Relaxed structures from a DFT study of the etch step *Ga + *OH + HF(g) + H2O(g) → *Ga-F + H2O(g) + H2O(g) (HF turning OH into H2O, with H2O as the proton's relay) on GaAs(110), with one OH on each top Ga and one H on each top As

They can include metastable forms and reference structures, such as a clean host or a free molecule. Learned potentials proposed many of the starting structures, and made any amorphous part.

A slab (As30FGa30H27O13), relaxed in r2SCAN+rVV10 with the first 42 atoms held:
101
Lattice="11.9803 0 0 0 11.2952 0 0 0 27.5" pbc="T T F"
H 0.693 4.458 6.005
H 4.683 4.457 6.003
H 8.671 4.458 6
H 0.688 10.106 6.002
H 4.677 10.106 6
H 8.676 10.107 6.001
O 3.862 4.509 6.504
O 7.853 4.507 6.505
O 11.853 4.505 6.507
O 3.858 10.156 6.504
O 7.857 10.155 6.505
O 11.848 10.156 6.504
H 2.028 2.266 6.864
H 6.022 2.264 6.863
H 10.014 2.266 6.864
H 2.027 7.912 6.863
H 6.022 7.912 6.863
H 10.016 7.911 6.863
Ga 0.007 5.607 7.942
Ga 4 5.609 7.94
Ga 7.993 5.608 7.94
Ga 0.006 11.257 7.94
Ga 3.999 11.257 7.94
Ga 7.994 11.256 7.94
As 2.003 1.36 8.065
As 5.997 1.359 8.065
As 9.991 1.36 8.066
As 2.004 7.007 8.065
As 5.997 7.007 8.065
As 9.991 7.006 8.065
Ga 1.995 2.848 10.015
Ga 5.989 2.847 10.014
Ga 9.982 2.848 10.015
As 0 4.254 9.992
As 3.993 4.253 9.988
As 7.986 4.253 9.988
Ga 1.995 8.495 10.015
Ga 5.989 8.495 10.014
Ga 9.983 8.493 10.014
As -0.001 9.901 9.988
As 3.993 9.901 9.988
As 7.987 9.9 9.988
As 2.003 1.395 11.963
As 5.983 1.409 11.994
As 9.983 1.406 11.992
Ga -0.001 5.663 11.993
Ga 3.997 5.66 11.984
Ga 7.982 5.66 11.984
As 1.999 7.074 12.004
As 5.989 7.074 11.998
As 9.981 7.071 11.987
Ga 0.003 11.288 11.999
Ga 3.999 11.265 12.022
Ga 7.977 11.293 11.996
Ga 1.997 2.871 13.886
Ga 9.978 2.87 13.943
Ga 5.99 2.864 13.953
As 3.992 4.265 13.974
As 7.984 4.266 13.975
As 11.979 4.267 13.989
Ga 5.995 8.438 14.03
Ga 1.998 8.456 14.026
Ga 9.981 8.513 13.956
As 0.011 9.89 14.016
As 7.969 9.889 14.004
As 4.003 9.868 14.062
As 1.991 1.408 15.811
As 6.008 1.413 15.922
As 9.966 1.399 15.893
As 9.982 7.036 15.887
Ga 11.976 0.041 15.996
Ga 3.991 0.056 16.031
As 1.983 6.943 15.987
As 5.996 6.905 15.972
Ga 7.985 11.272 16.015
Ga 3.972 5.515 16.094
Ga 8.047 5.562 16.064
Ga 11.926 5.576 16.082
H 1.987 2.356 16.974
H 5.994 2.335 17.112
H 9.996 2.301 17.095
H 9.949 7.926 17.101
H 6.02 7.819 17.17
H 1.988 7.869 17.177
O 4.09 4.292 17.41
O 8.252 4.425 17.449
O 8.009 10.094 17.407
O 11.526 4.518 17.492
O 0.113 10.447 17.597
O 3.808 10.512 17.65
H 9.166 4.456 17.765
H 11.242 10.113 17.898
H 0.274 4.075 17.95
H 3.308 4.137 17.954
H 4.634 10.151 17.988
H 7.981 10.527 18.265
H 1.145 0.071 18.712
H 2.684 0.147 18.746
F 1.716 2.985 18.884
H 1.791 1.98 19.009
O 1.885 0.572 19.125

A slab (As30FGa30H27O13), relaxed in r2SCAN+rVV10 with the first 42 atoms held:
101
Lattice="11.9803 0 0 0 11.2952 0 0 0 27.5" pbc="T T F"
H 0.693 4.458 6.005
H 4.683 4.457 6.003
H 8.671 4.458 6
H 0.688 10.106 6.002
H 4.677 10.106 6
H 8.676 10.107 6.001
O 3.862 4.509 6.504
O 7.853 4.507 6.505
O 11.853 4.505 6.507
O 3.858 10.156 6.504
O 7.857 10.155 6.505
O 11.848 10.156 6.504
H 2.028 2.266 6.864
H 6.022 2.264 6.863
H 10.014 2.266 6.864
H 2.027 7.912 6.863
H 6.022 7.912 6.863
H 10.016 7.911 6.863
Ga 0.007 5.607 7.942
Ga 4 5.609 7.94
Ga 7.993 5.608 7.94
Ga 0.006 11.257 7.94
Ga 3.999 11.257 7.94
Ga 7.994 11.256 7.94
As 2.003 1.36 8.065
As 5.997 1.359 8.065
As 9.991 1.36 8.066
As 2.004 7.007 8.065
As 5.997 7.007 8.065
As 9.991 7.006 8.065
Ga 1.995 2.848 10.015
Ga 5.989 2.847 10.014
Ga 9.982 2.848 10.015
As 0 4.254 9.992
As 3.993 4.253 9.988
As 7.986 4.253 9.988
Ga 1.995 8.495 10.015
Ga 5.989 8.495 10.014
Ga 9.983 8.493 10.014
As -0.001 9.901 9.988
As 3.993 9.901 9.988
As 7.987 9.9 9.988
Ga 0.003 0.001 11.989
Ga 7.978 0.001 11.994
As 2.002 1.402 11.975
As 5.982 1.408 11.992
As 9.983 1.411 11.992
Ga 0.002 5.659 11.996
Ga 3.995 5.66 11.982
Ga 7.982 5.659 11.985
As 1.999 7.074 12.004
As 5.989 7.073 11.999
As 9.982 7.069 11.988
Ga 3.995 11.269 12.019
Ga 1.992 2.852 13.925
Ga 9.982 2.875 13.945
Ga 5.999 2.853 13.957
As 3.993 4.245 13.96
As 0.004 4.267 13.999
As 7.985 4.266 13.98
Ga 5.992 8.448 14.023
Ga 1.989 8.462 14.021
Ga 9.984 8.519 13.951
As 0.009 9.901 13.997
As 7.971 9.892 14
As 3.997 9.87 14.053
As 1.985 1.394 15.868
As 6.004 1.396 15.925
As 9.968 1.405 15.894
As 9.979 7.047 15.882
Ga 3.986 0.037 16.034
Ga 11.963 0.024 15.996
Ga 3.965 5.526 16.035
As 5.995 6.917 15.963
As 1.971 6.951 15.979
Ga 7.993 11.271 16.014
Ga 8.047 5.573 16.061
Ga 11.912 5.577 16.093
H 2.011 2.33 17.04
H 6.001 2.321 17.112
H 10.001 2.307 17.096
H 9.935 7.932 17.098
H 6.004 7.83 17.163
H 2.002 7.881 17.165
O 3.924 4.204 17.271
O 8.053 10.094 17.407
O 8.234 4.458 17.466
O 11.443 4.547 17.5
O 0 10.295 17.519
O 3.818 10.444 17.629
H 9.158 4.461 17.756
H 11.09 10.041 17.787
H 0.129 3.985 17.924
H 4.657 10.124 17.974
H 3.606 4.451 18.145
H 8.003 10.528 18.265
H 1.052 11.051 18.688
H 2.583 11.252 18.749
F 1.181 2.657 18.986
O 1.748 0.283 19.141
H 1.435 1.694 19.069

A slab (As30FGa30H27O13), relaxed in r2SCAN+rVV10 with the first 42 atoms held:
101
Lattice="11.9803 0 0 0 11.2952 0 0 0 27.5" pbc="T T F"
H 0.693 4.458 6.005
H 4.683 4.457 6.003
H 8.671 4.458 6
H 0.688 10.106 6.002
H 4.677 10.106 6
H 8.676 10.107 6.001
O 3.862 4.509 6.504
O 7.853 4.507 6.505
O 11.853 4.505 6.507
O 3.858 10.156 6.504
O 7.857 10.155 6.505
O 11.848 10.156 6.504
H 2.028 2.266 6.864
H 6.022 2.264 6.863
H 10.014 2.266 6.864
H 2.027 7.912 6.863
H 6.022 7.912 6.863
H 10.016 7.911 6.863
Ga 0.007 5.607 7.942
Ga 4 5.609 7.94
Ga 7.993 5.608 7.94
Ga 0.006 11.257 7.94
Ga 3.999 11.257 7.94
Ga 7.994 11.256 7.94
As 2.003 1.36 8.065
As 5.997 1.359 8.065
As 9.991 1.36 8.066
As 2.004 7.007 8.065
As 5.997 7.007 8.065
As 9.991 7.006 8.065
Ga 1.995 2.848 10.015
Ga 5.989 2.847 10.014
Ga 9.982 2.848 10.015
As 0 4.254 9.992
As 3.993 4.253 9.988
As 7.986 4.253 9.988
Ga 1.995 8.495 10.015
Ga 5.989 8.495 10.014
Ga 9.983 8.493 10.014
As -0.001 9.901 9.988
As 3.993 9.901 9.988
As 7.987 9.9 9.988
Ga 0.005 0.004 11.991
Ga 7.982 0.003 11.991
As 2.001 1.408 11.989
As 5.986 1.415 11.984
As 9.982 1.413 11.998
Ga 0.001 5.639 12.008
Ga 3.981 5.663 11.98
Ga 7.993 5.662 11.982
As 1.988 7.071 12.002
As 5.989 7.065 11.996
As 9.99 7.069 11.989
Ga 3.994 11.281 12.004
Ga 5.995 2.903 13.915
Ga 9.982 8.529 13.945
Ga 1.997 2.805 13.987
Ga 9.966 2.837 13.985
As 0.002 4.224 14.012
As 3.97 4.249 13.961
As 7.998 4.281 13.984
Ga 1.993 8.475 14.006
Ga 5.999 8.467 14
As 0.011 9.905 13.998
As 4.002 9.879 14.018
As 7.974 9.911 14.003
As 2.003 1.316 15.946
As 5.995 1.472 15.863
As 5.996 6.954 15.949
As 9.98 7.058 15.877
Ga 4.067 0.012 16.013
Ga 7.916 0.004 16.033
As 9.958 1.354 15.951
Ga 3.993 5.548 16.021
Ga 11.916 5.598 16.049
As 1.983 6.955 15.95
Ga 11.947 11.245 16.045
Ga 8.034 5.601 16.062
H 2.051 2.24 17.13
H 9.988 2.265 17.147
H 5.986 2.361 17.074
H 5.978 7.868 17.144
H 10.043 7.951 17.086
H 2 7.854 17.159
O 3.909 4.284 17.32
O 11.782 10.03 17.41
O 8.157 4.498 17.484
O 11.478 4.589 17.493
O 4.252 10.27 17.511
O 7.45 10.264 17.462
H 9.071 4.471 17.799
H 5.182 10.223 17.777
H 0.201 4.055 17.875
H 8.184 9.873 17.944
H 4.194 4.587 18.187
H 11.499 10.524 18.191
H 1.456 9.95 18.409
H 2.936 10.406 18.589
F 0.586 1.116 18.933
H 1.268 0.406 19.026
O 2.045 10.438 19.012

A slab (As30FGa30H23O11), relaxed in r2SCAN+rVV10 with the first 42 atoms held:
95
Lattice="11.9803 0 0 0 11.2952 0 0 0 27.5" pbc="T T F"
H 0.693 4.458 6.005
H 4.683 4.457 6.003
H 8.671 4.458 6
H 0.688 10.106 6.002
H 4.677 10.106 6
H 8.676 10.107 6.001
O 3.862 4.509 6.504
O 7.853 4.507 6.505
O 11.853 4.505 6.507
O 3.858 10.156 6.504
O 7.857 10.155 6.505
O 11.848 10.156 6.504
H 2.028 2.266 6.864
H 6.022 2.264 6.863
H 10.014 2.266 6.864
H 2.027 7.912 6.863
H 6.022 7.912 6.863
H 10.016 7.911 6.863
Ga 0.007 5.607 7.942
Ga 4 5.609 7.94
Ga 7.993 5.608 7.94
Ga 0.006 11.257 7.94
Ga 3.999 11.257 7.94
Ga 7.994 11.256 7.94
As 2.003 1.36 8.065
As 5.997 1.359 8.065
As 9.991 1.36 8.066
As 2.004 7.007 8.065
As 5.997 7.007 8.065
As 9.991 7.006 8.065
Ga 1.995 2.848 10.015
Ga 5.989 2.847 10.014
Ga 9.982 2.848 10.015
As 0 4.254 9.992
As 3.993 4.253 9.988
As 7.986 4.253 9.988
Ga 1.995 8.495 10.015
Ga 5.989 8.495 10.014
Ga 9.983 8.493 10.014
As -0.001 9.901 9.988
As 3.993 9.901 9.988
As 7.987 9.9 9.988
Ga 3.994 5.686 11.944
Ga 0.014 0.007 11.988
Ga 7.97 0.008 11.986
As 2.023 1.383 11.975
As 5.962 1.384 11.976
As 9.982 1.401 11.991
Ga 7.989 5.674 11.979
Ga 11.975 5.677 11.982
As 2.001 7.083 12.011
As 5.987 7.085 12.009
As 9.982 7.09 11.995
Ga 3.993 11.182 12.095
Ga 1.965 2.833 13.917
Ga 6.031 2.835 13.919
As 3.995 4.197 13.879
Ga 9.974 2.824 13.969
As 8.004 4.269 13.968
As 11.959 4.252 13.965
Ga 2.135 8.541 13.986
Ga 5.852 8.543 13.985
Ga 9.981 8.554 13.952
As 0.058 9.874 13.975
As 7.928 9.878 13.975
As 3.993 10.076 14.279
As 9.99 1.29 15.912
Ga 4.003 5.519 15.882
As 2.01 6.931 15.92
As 5.981 6.941 15.919
As 9.983 7.078 15.883
Ga 8.035 5.618 16.023
Ga 11.925 5.608 15.991
Ga 0.064 11.187 16.01
Ga 7.935 11.188 16.013
As 1.861 1.647 16.065
As 6.144 1.648 16.067
H 1.113 2.735 16.815
H 6.89 2.736 16.82
Ga 4.003 2.115 17.123
H 10.006 2.195 17.118
H 9.995 7.961 17.1
O 4.009 4.092 17.197
H 2.072 7.786 17.16
H 5.91 7.79 17.161
O 11.676 4.466 17.405
O 0.157 9.997 17.372
O 7.848 9.982 17.36
O 8.112 4.554 17.495
H 9.034 4.415 17.746
H 4.205 4.338 18.111
H 11.946 4.849 18.245
H 0.278 10.411 18.231
H 7.785 10.379 18.233
F 4.011 1.892 18.878
